Relaxed point defects in BeSiN2 (Pna21)

Each is one defect in a periodic cell, named by the atoms that it adds and removes. Nearby atoms may have rearranged, and its site needn't be the most stable one. Unless it was free, the lattice is the bulk crystal's, which may come from another functional.

Si in place of one N atom (Be32N63Si33, charge +2, atomic moments summing to 0.6 μB), loosely relaxed in r2SCAN+rVV10:
128
Lattice="0 5.734 -9.3355 0 -5.734 -9.3355 -9.9306 5.734 0" pbc="T T T"
Si -9.71 6.187 -17.318
N -2.212 2.199 -16.883
N -4.58 3.569 -16.917
N -6.934 4.958 -16.928
Si -2.963 0.741 -16.288
Si -5.397 2.155 -16.328
Be -7.82 3.558 -16.302
Be -0.649 -1.075 -16.131
N -2.885 0.707 -14.554
N -5.355 2.17 -14.581
N -0.413 2.163 -14.608
N -7.858 3.596 -14.554
N -7.841 6.417 -14.61
N -0.45 -0.772 -14.522
N -2.908 3.606 -14.549
N -5.378 5.003 -14.55
Si -2.092 -0.717 -13.955
Be -4.562 0.722 -13.982
Be -7.011 2.156 -14.01
Be -2.088 2.152 -13.975
Si -9.485 3.571 -13.987
Si -4.543 3.588 -13.985
Si -7.014 5.011 -13.988
Be -9.521 6.449 -14.027
N -9.516 3.597 -12.252
N -9.528 9.316 -12.26
N -2.09 -0.69 -12.223
N -4.535 0.742 -12.22
N -2.054 2.149 -12.213
N -6.991 2.162 -12.25
N -4.546 3.586 -12.237
N -7.048 5.041 -12.244
N -2.067 5.052 -12.242
N -9.507 6.49 -12.236
N -4.537 6.472 -12.215
N -7.027 7.871 -12.227
Si -0.464 -3.487 -11.702
Be -5.347 -0.72 -11.667
Be -0.41 -0.684 -11.66
Si -7.748 0.726 -11.727
Si -5.354 2.169 -11.661
Si -0.419 2.164 -11.658
Be -7.839 3.601 -11.656
Be -2.881 3.593 -11.653
Be -5.369 5.026 -11.654
Si -7.868 6.457 -11.662
Be -2.915 -2.127 -11.65
Si -2.901 0.733 -11.645
Be -9.463 0.747 -10.236
N -0.401 -3.533 -9.955
N -7.776 0.701 -9.977
N -2.901 -2.117 -9.894
N -5.358 -0.728 -9.911
N -0.417 -0.717 -9.896
N -2.862 0.725 -9.9
N -5.335 2.18 -9.918
N -0.39 2.221 -9.907
N -7.861 3.6 -9.891
N -2.865 3.63 -9.877
N -5.377 5.008 -9.885
N -7.843 6.437 -9.911
N -2.864 6.449 -9.901
N -5.358 7.906 -9.909
N -7.866 9.344 -9.881
N -0.321 5.166 -9.519
Be -2.117 -3.553 -9.32
Si -4.536 -2.146 -9.325
Si -6.976 -0.73 -9.339
Si -2.057 -0.703 -9.324
Be -4.537 0.727 -9.326
Be -7.007 2.164 -9.336
Be -2.06 2.161 -9.307
Si -9.498 3.608 -9.334
Si -4.53 3.596 -9.324
Si -7.018 5.019 -9.325
Si -2.101 5.048 -9.26
Be -9.509 6.452 -9.325
Be -4.571 6.46 -9.314
Be -7.024 7.871 -9.321
Si -9.461 9.292 -9.249
N -2.09 -0.695 -7.572
N -4.534 0.733 -7.558
N -6.996 2.125 -7.573
N -9.561 3.589 -7.587
N -4.568 3.565 -7.579
N -7.057 5.013 -7.577
N -7.035 7.85 -7.551
N -2.056 2.133 -7.532
N -2.169 5.018 -7.522
N -9.507 6.433 -7.549
N -4.576 6.461 -7.549
N -9.535 9.223 -7.512
Si -0.59 -3.472 -7.011
Be -2.962 -2.114 -6.987
Be -5.331 -0.739 -6.989
Be -0.418 -0.712 -7.001
Si -7.717 0.644 -7.021
Si -2.91 0.716 -6.99
Si -5.368 2.148 -6.992
Si -0.425 2.073 -6.96
Be -7.864 3.558 -7.003
Be -2.946 3.556 -6.958
Be -5.382 5.009 -6.992
Si -7.864 6.431 -6.994
N -0.417 -0.733 -5.189
N -2.878 0.705 -5.241
N -0.387 2.138 -5.208
N -5.359 2.161 -5.245
N -7.865 3.582 -5.24
N -2.909 3.595 -5.205
N -5.379 4.996 -5.228
N -7.844 6.424 -5.234
Si -2.08 -0.715 -4.673
Be -4.556 0.718 -4.652
Be -7.03 2.138 -4.669
Be -2.09 2.148 -4.654
Si -9.494 3.56 -4.69
Si -4.55 3.578 -4.653
Si -7.013 4.994 -4.686
Be -9.5 6.443 -4.706
N -2.079 2.148 -2.896
N -4.57 3.568 -2.909
N -7.033 5.013 -2.941
Be -0.412 -0.717 -2.664
N -9.49 6.486 -2.744
Si -2.908 0.731 -2.316
Si -5.388 2.153 -2.321
Be -7.847 3.582 -2.329

Si in place of one N atom (Be32N63Si33, charge +4, atomic moments summing to 0.5 μB), loosely relaxed in r2SCAN+rVV10:
128
Lattice="0 5.734 -9.3355 0 -5.734 -9.3355 -9.9306 5.734 0" pbc="T T T"
N -2.122 2.201 -16.918
N -4.553 3.589 -16.931
N -6.974 4.996 -16.949
Si -0.217 -0.41 -16.44
Si -2.938 0.793 -16.34
Si -5.371 2.174 -16.345
Be -7.759 3.577 -16.35
N -0.486 -0.814 -14.672
N -2.874 0.768 -14.598
N -5.346 2.189 -14.598
N -0.388 2.19 -14.553
N -7.828 3.624 -14.589
N -2.891 3.629 -14.566
N -5.364 5.025 -14.57
N -7.838 6.437 -14.573
Be -4.569 0.756 -13.994
Be -6.994 2.153 -14.013
Be -2.08 2.209 -13.969
Si -9.401 3.584 -13.973
Si -4.53 3.605 -14.001
Si -6.98 5.03 -13.982
Si -2.119 -0.585 -13.926
Be -9.427 6.6 -13.931
N -7.009 2.164 -12.252
N -9.53 3.603 -12.272
N -4.552 3.592 -12.254
N -7.04 5.045 -12.253
N -2.067 -0.649 -12.233
N -4.524 0.759 -12.234
N -2.051 2.168 -12.218
N -2.07 5.061 -12.246
N -9.491 6.492 -12.238
N -4.536 6.488 -12.239
N -7.008 7.886 -12.243
N -9.52 9.332 -12.246
Si -0.422 -3.545 -11.691
Be -2.895 -2.114 -11.653
Be -5.348 -0.693 -11.678
Be -0.388 -0.683 -11.651
Si -7.824 0.74 -11.716
Si -5.373 2.174 -11.678
Si -0.412 2.177 -11.672
Be -7.822 3.604 -11.655
Be -2.891 3.611 -11.678
Be -5.362 5.037 -11.671
Si -7.838 6.471 -11.667
Si -2.905 0.772 -11.634
N -0.386 -3.563 -9.94
N -2.883 -2.098 -9.906
N -5.353 -0.705 -9.917
N -0.399 -0.73 -9.897
N -7.83 0.706 -9.947
N -2.849 0.748 -9.895
N -5.358 2.178 -9.93
N -0.374 2.19 -9.914
N -7.859 3.604 -9.901
N -2.892 3.631 -9.879
N -5.379 5.026 -9.912
N -0.393 5.039 -9.874
N -7.825 6.448 -9.929
N -2.869 6.468 -9.922
N -5.339 7.925 -9.929
N -7.832 9.347 -9.92
Be -9.485 0.737 -9.77
Be -2.081 -3.544 -9.352
Si -6.981 -0.712 -9.366
Be -2.053 2.196 -9.363
Si -4.561 3.604 -9.373
Si -2.06 5.056 -9.392
Be -9.476 6.438 -9.379
Si -9.456 9.335 -9.407
Si -4.524 -2.125 -9.344
Si -2.041 -0.687 -9.333
Be -4.536 0.742 -9.336
Be -7.032 2.157 -9.349
Si -9.49 3.584 -9.337
Si -7.014 5.024 -9.345
Be -4.561 6.475 -9.347
Be -7.003 7.887 -9.35
N -2.06 -0.649 -7.582
N -4.514 0.763 -7.567
N -7.065 2.092 -7.572
N -9.535 3.501 -7.587
N -4.603 3.582 -7.617
N -7.042 5.013 -7.594
N -2.02 5.101 -7.599
N -9.457 6.433 -7.602
N -4.546 6.471 -7.574
N -7.01 7.866 -7.576
N -9.506 9.363 -7.623
N -2.01 2.228 -7.494
Be -3.024 3.638 -7.17
Si -0.315 2.092 -7.124
Be -2.915 -2.084 -6.997
Be -5.319 -0.709 -7.001
Be -0.408 -0.731 -6.997
Si -7.789 0.627 -6.975
Si -2.892 0.747 -6.982
Si -5.402 2.145 -7.012
Be -7.861 3.565 -6.996
Be -5.388 5.032 -7.012
Si -7.818 6.437 -7.013
Si -0.535 -3.537 -6.947
Be -1.452 3.445 -5.908
N -5.347 2.185 -5.269
N -0.41 2.257 -5.327
N -7.839 6.452 -5.264
N -0.409 -0.71 -5.234
N -2.868 0.721 -5.237
N -7.855 3.614 -5.235
N -2.879 3.664 -5.234
N -5.366 5.024 -5.245
Si -2.051 -0.707 -4.66
Be -4.557 0.731 -4.659
Be -7.014 2.184 -4.661
Si -9.48 3.623 -4.657
Si -4.565 3.603 -4.672
Si -7.006 5.031 -4.679
Be -9.489 6.429 -4.68
Be -2.138 2.048 -4.543
N -2.06 2.155 -2.886
N -4.542 3.588 -2.938
N -7.029 5.049 -2.937
N -9.494 6.505 -2.903
Be -0.405 -0.697 -2.396
Be -7.824 3.601 -2.352
Si -2.915 0.733 -2.328
Si -5.371 2.172 -2.337

Si in place of one N atom (Be32N63Si33, charge +6, atomic moments summing to 0.5 μB), loosely relaxed in r2SCAN+rVV10:
128
Lattice="0 5.734 -9.3355 0 -5.734 -9.3355 -9.9306 5.734 0" pbc="T T T"
N -2.078 2.143 -16.911
N -4.568 3.57 -16.906
N -7.059 5.015 -16.885
Be -0.538 -0.895 -16.269
Si -2.943 0.705 -16.321
Si -5.393 2.156 -16.319
Be -7.862 3.553 -16.304
N -0.431 -0.721 -14.55
N -2.878 0.718 -14.589
N -5.364 2.169 -14.573
N -0.379 2.172 -14.572
N -2.902 3.597 -14.562
N -5.382 5.008 -14.556
N -7.872 3.606 -14.475
N -7.848 6.434 -14.544
Si -2.105 -0.71 -14.001
Be -4.554 0.722 -13.994
Be -7.004 2.123 -14.017
Be -2.124 2.161 -13.961
Si -9.52 3.604 -14.007
Si -4.539 3.587 -13.999
Si -6.989 5.027 -13.972
Be -9.51 6.456 -13.967
N -2.116 -0.691 -12.263
N -4.564 3.581 -12.254
N -9.531 9.306 -12.254
N -4.541 0.717 -12.236
N -6.996 2.108 -12.208
N -2.064 2.137 -12.218
N -7.057 5.03 -12.227
N -2.086 5.033 -12.244
N -9.509 6.497 -12.241
N -4.562 6.459 -12.213
N -7.031 7.864 -12.203
N -9.525 3.542 -12.116
Be -7.731 3.543 -12.044
Si -0.472 -3.728 -11.751
Be -0.566 -0.476 -11.752
Be -2.917 -2.143 -11.654
Si -7.851 0.701 -11.689
Si -2.923 0.73 -11.653
Si -5.325 2.145 -11.704
Si -0.433 2.177 -11.651
Be -2.894 3.586 -11.66
Be -5.359 -0.728 -11.645
Be -5.366 5.014 -11.645
Si -7.872 6.463 -11.644
Si -9.532 3.761 -10.325
N -0.463 -0.629 -9.963
N -5.266 2.156 -9.951
N -0.269 -3.543 -9.9
N -2.892 -2.137 -9.884
N -5.391 -0.728 -9.874
N -2.883 0.7 -9.905
N -7.859 0.758 -9.866
N -0.394 2.158 -9.903
N -2.899 3.599 -9.887
N -0.45 4.939 -9.906
N -5.413 4.981 -9.877
N -7.868 6.395 -9.894
N -2.864 6.441 -9.903
N -5.37 7.897 -9.894
N -7.879 9.343 -9.871
N -7.943 3.534 -9.699
Be -9.593 0.508 -9.488
Be -6.757 2.059 -9.506
Be -2.135 -3.572 -9.313
Si -4.545 -2.157 -9.317
Si -7.004 -0.761 -9.292
Si -2.082 -0.711 -9.327
Be -4.515 0.692 -9.333
Be -2.074 2.145 -9.321
Si -4.518 3.599 -9.33
Si -7.011 5.046 -9.262
Si -2.086 5.004 -9.325
Be -9.523 6.482 -9.31
Be -4.566 6.463 -9.316
Be -7.029 7.88 -9.305
Si -9.51 9.281 -9.311
Si -8.662 2.256 -8.649
N -9.408 0.903 -7.667
N -2.066 -0.698 -7.577
N -4.56 0.725 -7.565
N -7.106 2.144 -7.592
N -4.588 3.575 -7.583
N -2.084 5.042 -7.571
N -4.559 6.468 -7.557
N -9.543 9.307 -7.55
N -2.069 2.137 -7.539
N -7.068 5.031 -7.532
N -9.524 6.467 -7.53
N -7.043 7.864 -7.533
Be -2.923 -2.126 -6.972
Be -5.35 -0.737 -6.971
Si -2.921 0.727 -6.982
Si -5.321 2.149 -6.987
Si -0.443 2.16 -6.965
Be -2.907 3.573 -6.976
Be -5.338 5.037 -6.956
Si -0.557 -3.669 -6.893
Be -0.566 -0.448 -6.882
Si -7.811 0.639 -6.891
Si -7.879 6.464 -6.95
Be -7.493 3.658 -6.775
N -5.39 2.17 -5.26
N -0.425 -0.738 -5.241
N -2.883 0.702 -5.24
N -0.393 2.176 -5.193
N -7.852 3.609 -5.192
N -2.916 3.598 -5.22
N -5.385 5.002 -5.209
N -7.846 6.435 -5.21
Be -2.106 2.151 -4.662
Be -9.499 6.439 -4.666
Si -2.084 -0.722 -4.648
Be -4.557 0.714 -4.644
Be -7.023 2.15 -4.602
Si -9.498 3.604 -4.649
Si -4.551 3.583 -4.641
Si -7 5.041 -4.61
N -2.081 2.122 -2.87
N -4.572 3.559 -2.899
N -7.043 5.024 -2.867
N -9.492 6.409 -2.884
Be -0.439 -0.781 -2.344
Si -2.938 0.694 -2.317
Si -5.389 2.147 -2.305
Be -7.86 3.574 -2.307

Si in place of one Be atom (Be31N64Si33, charge +2), loosely relaxed in r2SCAN+rVV10:
128
Lattice="0 5.734 -9.3355 0 -5.734 -9.3355 -9.9306 5.734 0" pbc="T T T"
N -2.061 2.13 -16.903
N -4.571 3.569 -16.923
N -7.061 5.032 -16.923
N -9.499 6.487 -16.933
Be -0.444 -0.765 -16.304
Si -2.915 0.717 -16.323
Si -5.388 2.151 -16.333
Be -7.854 3.574 -16.321
N -0.419 -0.73 -14.572
N -2.875 0.704 -14.584
N -5.361 2.167 -14.587
N -0.387 2.164 -14.587
N -7.866 3.602 -14.565
N -2.903 3.599 -14.564
N -5.387 5.002 -14.563
N -7.847 6.434 -14.587
Si -2.064 -0.716 -13.999
Be -4.556 0.72 -14
Be -2.082 2.149 -13.993
Be -7.029 2.152 -14.011
Si -9.501 3.59 -14.008
Si -4.543 3.584 -14.002
Si -7.02 5.013 -13.993
Be -9.519 6.449 -13.99
N -2.086 -0.7 -12.253
N -9.535 3.575 -12.255
N -4.567 3.571 -12.253
N -2.083 5.034 -12.252
N -4.545 0.733 -12.229
N -7.025 2.139 -12.226
N -2.063 2.134 -12.23
N -7.054 5.033 -12.249
N -9.511 6.468 -12.231
N -4.545 6.467 -12.229
N -7.028 7.87 -12.229
N -9.538 9.305 -12.25
Si -0.432 -3.568 -11.732
Be -2.902 -2.14 -11.67
Be -5.366 -0.719 -11.675
Be -0.419 -0.707 -11.674
Si -7.853 0.718 -11.734
Si -2.907 0.717 -11.668
Si -0.427 2.146 -11.674
Si -5.378 2.152 -11.673
Be -7.853 3.594 -11.67
Be -2.898 3.581 -11.676
Be -5.375 5.016 -11.666
Si -7.869 6.453 -11.668
N -0.371 -3.58 -9.925
N -2.9 -2.137 -9.895
N -5.385 -0.73 -9.9
N -0.428 -0.735 -9.901
N -7.868 0.686 -9.924
N -2.88 0.702 -9.918
N -5.369 2.163 -9.921
N -0.402 2.169 -9.922
N -7.869 3.601 -9.892
N -2.904 3.594 -9.898
N -5.382 5.002 -9.895
N -0.416 5.013 -9.877
N -7.845 6.433 -9.918
N -2.868 6.438 -9.921
N -5.36 7.901 -9.92
N -7.87 9.336 -9.896
Be -2.134 -3.574 -9.316
Si -4.541 -2.152 -9.333
Si -6.993 -0.758 -9.319
Si -2.069 -0.713 -9.329
Si -9.515 0.717 -9.35
Be -4.549 0.722 -9.327
Be -2.079 2.14 -9.325
Be -6.997 2.194 -9.319
Si -9.491 3.638 -9.319
Si -4.549 3.582 -9.332
Si -7.015 5.026 -9.329
Si -2.117 5.006 -9.318
Be -9.515 6.452 -9.329
Be -4.565 6.456 -9.328
Be -7.024 7.866 -9.328
Si -9.487 9.264 -9.316
N -2.086 -0.7 -7.583
N -4.545 0.733 -7.561
N -7.024 2.135 -7.565
N -2.062 2.134 -7.56
N -9.536 3.571 -7.586
N -4.567 3.57 -7.587
N -7.053 5.035 -7.583
N -2.084 5.036 -7.584
N -9.51 6.469 -7.561
N -4.543 6.47 -7.564
N -7.028 7.869 -7.562
N -9.542 9.3 -7.582
Si -0.45 -3.538 -6.972
Be -2.905 -2.136 -6.993
Be -5.359 -0.719 -6.989
Be -0.419 -0.702 -6.991
Si -7.822 0.721 -6.973
Si -2.908 0.717 -6.996
Si -0.43 2.14 -6.989
Si -5.375 2.153 -6.995
Be -7.848 3.595 -6.989
Be -2.9 3.575 -6.989
Be -5.373 5.018 -6.996
Si -7.869 6.453 -6.996
N -5.361 2.166 -5.251
N -0.419 -0.734 -5.225
N -2.877 0.702 -5.249
N -0.393 2.167 -5.243
N -7.867 3.599 -5.229
N -2.902 3.601 -5.227
N -5.382 5.002 -5.23
N -7.843 6.434 -5.246
Si -2.063 -0.718 -4.671
Be -4.555 0.719 -4.664
Be -7.03 2.155 -4.657
Be -2.081 2.151 -4.673
Si -9.5 3.588 -4.663
Si -4.542 3.584 -4.665
Si -7.016 5.013 -4.676
Be -9.518 6.448 -4.687
N -2.068 2.137 -2.891
N -4.569 3.57 -2.917
N -7.051 5.029 -2.92
N -9.512 6.466 -2.878
Be -0.426 -0.732 -2.396
Si -2.912 0.715 -2.34
Si -5.386 2.151 -2.335
Be -7.857 3.578 -2.34

Si in place of one Be atom (Be31N64Si33, charge +1, atomic moments summing to 0.4 μB), loosely relaxed in r2SCAN+rVV10:
128
Lattice="0 5.734 -9.3355 0 -5.734 -9.3355 -9.9306 5.734 0" pbc="T T T"
N -2.065 2.133 -16.899
N -4.571 3.571 -16.923
N -7.037 5.034 -16.894
N -9.511 6.495 -16.877
Be -0.436 -0.758 -16.292
Si -2.914 0.718 -16.326
Si -5.388 2.154 -16.339
Be -7.859 3.586 -16.315
N -0.422 -0.731 -14.555
N -2.874 0.704 -14.584
N -5.357 2.168 -14.593
N -0.396 2.171 -14.577
N -7.869 3.605 -14.558
N -2.904 3.599 -14.569
N -5.385 5.004 -14.559
N -7.847 6.436 -14.572
Si -2.065 -0.716 -13.992
Be -4.554 0.72 -13.999
Be -7.024 2.16 -14.021
Be -2.077 2.152 -13.985
Si -9.506 3.583 -13.998
Si -4.542 3.586 -14.005
Si -7.02 5.014 -13.99
Be -9.524 6.456 -13.978
N -7.012 2.155 -12.261
N -4.565 3.572 -12.257
N -2.098 5.036 -12.269
N -9.535 9.309 -12.256
N -2.087 -0.701 -12.248
N -4.541 0.734 -12.228
N -2.058 2.137 -12.221
N -9.536 3.565 -12.243
N -7.055 5.034 -12.247
N -9.514 6.474 -12.218
N -4.547 6.47 -12.232
N -7.024 7.863 -12.241
Si -7.84 0.735 -11.757
Si -0.417 -3.591 -11.694
Be -2.899 -2.144 -11.662
Be -5.379 -0.717 -11.656
Be -0.416 -0.713 -11.662
Si -2.903 0.719 -11.661
Si -5.378 2.155 -11.678
Be -7.852 3.593 -11.67
Be -2.899 3.583 -11.675
Be -5.376 5.018 -11.667
Si -7.871 6.455 -11.666
Si -0.42 2.162 -11.645
N -7.802 0.757 -9.991
N -0.504 5.003 -9.958
N -0.336 -3.647 -9.898
N -2.905 -2.139 -9.891
N -0.426 -0.754 -9.895
N -5.422 -0.731 -9.884
N -2.877 0.7 -9.914
N -5.365 2.166 -9.927
N -0.38 2.209 -9.899
N -7.865 3.602 -9.893
N -2.92 3.591 -9.901
N -5.387 5.001 -9.897
N -7.845 6.431 -9.919
N -2.892 6.442 -9.921
N -5.359 7.898 -9.922
N -7.839 9.286 -9.943
Be -2.112 -3.59 -9.318
Si -4.56 -2.141 -9.336
Si -7.089 -0.746 -9.308
Si -2.067 -0.718 -9.329
Si -9.418 0.549 -9.297
Be -4.567 0.709 -9.331
Be -6.996 2.192 -9.337
Be -2.06 2.152 -9.327
Si -9.492 3.596 -9.322
Si -4.555 3.58 -9.335
Si -7.021 5.025 -9.332
Si -2.135 5.007 -9.334
Be -9.517 6.473 -9.33
Be -4.568 6.46 -9.332
Be -7.026 7.868 -9.343
Si -9.449 9.374 -9.3
N -2.089 -0.698 -7.583
N -4.545 0.735 -7.562
N -7.026 2.129 -7.564
N -2.064 2.137 -7.56
N -9.537 3.572 -7.583
N -4.572 3.569 -7.589
N -7.055 5.034 -7.586
N -2.088 5.037 -7.591
N -9.511 6.47 -7.563
N -4.545 6.469 -7.564
N -7.029 7.872 -7.564
N -9.542 9.305 -7.557
Si -0.451 -3.537 -6.967
Be -2.909 -2.14 -6.999
Be -5.364 -0.718 -6.991
Be -0.416 -0.703 -6.999
Si -7.83 0.713 -6.961
Si -2.908 0.722 -7.001
Si -0.429 2.145 -6.994
Si -5.379 2.151 -6.997
Be -7.854 3.589 -6.993
Be -2.899 3.578 -6.992
Be -5.375 5.017 -7
Si -7.87 6.456 -7.004
N -2.879 0.707 -5.254
N -5.361 2.169 -5.252
N -7.84 6.436 -5.256
N -0.422 -0.733 -5.231
N -0.396 2.165 -5.244
N -7.869 3.599 -5.233
N -2.902 3.602 -5.225
N -5.38 5.001 -5.235
Si -2.068 -0.715 -4.68
Be -4.555 0.72 -4.664
Be -7.03 2.152 -4.657
Be -2.073 2.15 -4.666
Si -9.504 3.59 -4.662
Si -4.542 3.586 -4.663
Si -7.016 5.014 -4.685
Be -9.52 6.45 -4.688
N -2.057 2.134 -2.88
N -4.57 3.571 -2.915
N -7.046 5.034 -2.937
N -9.502 6.462 -2.902
Be -0.438 -0.729 -2.406
Si -2.914 0.717 -2.339
Si -5.388 2.152 -2.333
Be -7.85 3.575 -2.348
